Relaxed structures from a DFT study of a free-standing 0.78 nm diameter [100] nanowire of CoSi (P213); 20 atoms per repeat

They can include metastable forms, forms that only their symmetry keeps from distorting, and reference structures, such as a clean host or a free molecule. Many lattices were held, and may come from another functional.

A wire (10 Co and 10 Si atoms), relaxed in PBEsol:
20
Lattice="4.3833 0 0 0 18 0 0 -9 15.5885" pbc="T F F"
Si 0.651 2.317 5.349
Co 1.513 4.453 5.313
Si 0.678 6.63 5.36
Si 3.693 4.373 5.8
Co 2.843 2.292 6.085
Co 2.862 6.539 6.084
Co 0.62 1.442 7.432
Si 1.517 3.541 7.414
Co 0.644 5.633 7.368
Si 1.619 7.883 7.483
Co 3.836 7.731 8.099
Si 2.818 1.392 8.165
Co 3.749 3.579 8.208
Si 2.863 5.689 8.171
Co 1.479 4.404 9.535
Si 0.718 2.188 9.611
Si 0.629 6.572 9.626
Co 2.902 2.336 10.231
Co 2.808 6.544 10.211
Si 3.654 4.46 10.341

A wire (10 Co and 10 Si atoms), relaxed in r2SCAN:
20
Lattice="4.3833 0 0 0 18 0 0 -9 15.5885" pbc="T F F"
Co 1.515 4.451 5.316
Si 0.64 2.32 5.354
Si 0.677 6.619 5.353
Si 3.7 4.373 5.79
Co 2.833 2.295 6.081
Co 2.863 6.539 6.085
Co 0.604 1.439 7.433
Si 1.513 3.536 7.412
Co 0.642 5.63 7.367
Si 1.618 7.881 7.477
Co 3.84 7.736 8.103
Si 2.799 1.394 8.16
Co 3.746 3.578 8.215
Si 2.864 5.694 8.179
Co 1.487 4.406 9.524
Si 0.746 2.193 9.609
Si 0.619 6.568 9.634
Co 2.935 2.336 10.228
Co 2.798 6.544 10.221
Si 3.658 4.469 10.342

A wire (10 Co and 10 Si atoms, net moment 5.7 μB), relaxed in r2SCAN:
20
Lattice="4.3833 0 0 0 18 0 0 -9 15.5885" pbc="T F F"
Si 0.638 2.343 5.333
Co 1.542 4.445 5.298
Si 0.691 6.603 5.301
Si 3.721 4.399 5.793
Co 2.842 2.286 6.1
Co 2.87 6.576 6.082
Co 0.589 1.438 7.421
Si 1.523 3.543 7.414
Co 0.623 5.626 7.383
Si 1.565 7.864 7.488
Co 3.763 7.771 8.102
Si 2.786 1.38 8.169
Co 3.757 3.547 8.214
Si 2.844 5.689 8.151
Co 1.518 4.417 9.525
Si 0.76 2.183 9.64
Si 0.621 6.582 9.639
Co 2.801 6.547 10.242
Co 2.943 2.306 10.253
Si 3.703 4.453 10.336
